Relaxed surfaces of Ba2YBiO6 (R-3)

Miller indices refer to the conventional cell with roughly a = 6.1 Å, c = 14.8 Å. A slab's termination, or an adsorbate's site, needn't be the most stable one. Unless it was free, the lattice is the bulk crystal's, which may come from another functional.

A (01-12) slab (6 Ba, 3 Bi, 18 O and 3 Y atoms), relaxed in r2SCAN with the first 10 atoms held:
30
Lattice="6.0629 0 0 0 6.0905 0 0 0 26.7991" pbc="T T F"
O 3.092 3.31 12.197
Ba 3.094 0 12.266
Ba 0.075 3.045 12.257
O 0.078 5.826 12.326
O 4.539 1.34 14.229
O 1.424 1.605 14.218
Bi 0.083 0 14.41
Y 3.114 3.045 14.41
O 4.804 4.486 14.602
O 1.69 4.75 14.59
O 0.285 0.382 7.933
O 3.081 2.79 8.023
Ba 2.867 0.092 8.105
Ba 6.041 2.9 8.106
O 1.381 4.316 9.941
O 4.311 4.755 9.905
Bi 3.066 3.063 10.096
Y 0.018 6.082 10.073
O 4.757 1.791 10.247
O 1.799 1.387 10.323
O 0.081 0.222 16.547
Ba 3.14 0 16.611
O 3.108 2.818 16.577
Ba 0.105 3.056 16.623
O 1.657 4.515 18.507
O 4.577 4.537 18.499
Bi 3.128 3.034 18.599
Y 0.098 0.039 18.691
O 1.675 1.574 18.764
O 4.619 1.612 18.75

A (01-12) slab (12 Ba, 6 Bi, 36 O and 6 Y atoms), relaxed in r2SCAN with the first 28 atoms held:
60
Lattice="6.0629 0 0 0 12.181 0 0 0 28.7023" pbc="T T F"
O 4.484 1.34 12.209
O 1.369 1.605 12.197
O 4.484 7.431 12.209
O 1.369 7.695 12.197
Bi 0.028 0 12.389
Y 3.059 3.045 12.389
Bi 0.028 6.091 12.389
Y 3.059 9.136 12.389
O 4.749 4.486 12.582
O 1.635 4.75 12.57
O 4.749 10.576 12.582
O 1.635 10.841 12.57
Ba 3.079 0 14.533
O 0.033 0.264 14.473
Ba 0.035 3.045 14.542
Ba 3.079 6.091 14.533
O 0.033 6.355 14.473
Ba 0.035 9.136 14.542
O 3.082 2.781 14.602
O 3.082 8.872 14.602
O 1.48 4.386 16.505
O 4.428 4.65 16.494
O 1.48 10.476 16.505
O 4.428 10.74 16.494
Y 0.055 0 16.686
Bi 3.087 3.045 16.686
Y 0.055 6.091 16.686
Bi 3.087 9.136 16.686
Bi 2.844 2.944 8.034
Bi 3.238 9.032 8.029
O 1.027 4.215 8.078
O 5.055 10.309 8.056
Y 5.927 0.06 8.198
Y 0.155 6.151 8.197
O 1.658 1.271 8.313
O 4.42 7.355 8.3
O 4.506 1.468 8.568
O 1.571 7.567 8.562
O 3.043 3.38 10.115
O 3.09 9.452 10.117
Ba 6.043 3.02 10.23
Ba 6.05 9.106 10.228
Ba 3.024 0.024 10.315
O 5.97 5.776 10.311
Ba 3.015 6.123 10.315
O 0.151 11.852 10.309
O 1.8 1.404 16.711
O 4.729 1.72 16.875
O 1.759 7.486 16.854
O 4.701 7.766 16.86
Ba 3.095 12.087 18.648
Ba 0.152 3.066 18.672
O 3.008 3.291 18.749
O 3.003 9.359 18.745
Ba 3.238 6.067 18.754
Ba 0.119 8.976 18.782
O 6.06 5.86 18.941
O 5.693 11.527 18.944
O 0.487 0.539 19.038
O 5.414 6.734 19.954

A (01-12) slab (12 Ba, 6 Bi, 36 O and 6 Y atoms), relaxed in r2SCAN:
60
Lattice="6.0629 0 0 0 12.181 0 0 0 28.8199" pbc="T T F"
O 0.367 0.465 7.943
O 3.004 2.691 8.034
Ba 2.932 0.129 8.095
Ba 0.12 2.864 8.175
O 4.446 10.557 9.625
O 4.7 4.457 9.934
O 1.542 4.479 10.025
O 1.695 10.578 9.98
Y 0.03 12.051 9.968
Bi 3.11 3.077 10.055
O 4.572 1.51 10.224
Y 0.076 6.09 10.238
Bi 3.125 9.12 10.269
O 1.624 1.535 10.377
O 4.582 7.664 10.403
O 1.667 7.663 10.46
Ba 3.079 0.11 12.23
Ba 0.07 2.971 12.194
O 3.195 3.274 12.176
O 3.268 9.539 12.247
O 0.007 5.798 12.33
Ba 3.124 6.017 12.276
Ba 0.086 9.137 12.293
O 6.03 11.866 12.306
O 1.55 7.582 14.069
O 1.544 1.467 14.159
O 4.684 7.573 14.232
O 4.639 1.447 14.269
Y 3.114 3.045 14.41
Bi 0.1 6.103 14.435
Y 3.114 9.136 14.41
Bi 0.066 12.168 14.385
O 1.59 4.644 14.55
O 1.544 10.699 14.588
O 4.685 4.624 14.661
O 4.679 10.69 14.751
Ba 3.105 0.074 16.544
O 0.159 0.293 16.49
O 0.198 6.405 16.514
Ba 0.079 9.134 16.527
O 3.034 2.817 16.644
Ba 0.095 3.119 16.626
Ba 3.15 5.981 16.59
O 2.961 8.733 16.573
O 4.605 4.555 18.442
O 1.647 10.608 18.417
O 4.561 10.608 18.36
Y 0.09 0.001 18.582
O 1.657 4.581 18.596
Bi 3.104 9.151 18.551
O 4.687 1.612 18.795
Bi 3.118 3.014 18.765
O 4.534 7.694 18.84
O 1.529 1.634 18.886
Y 0.136 6.221 18.852
O 1.783 7.715 19.195
Ba 0.046 3.226 20.645
Ba 3.296 5.961 20.725
O 3.225 3.4 20.786
O 5.861 5.626 20.877
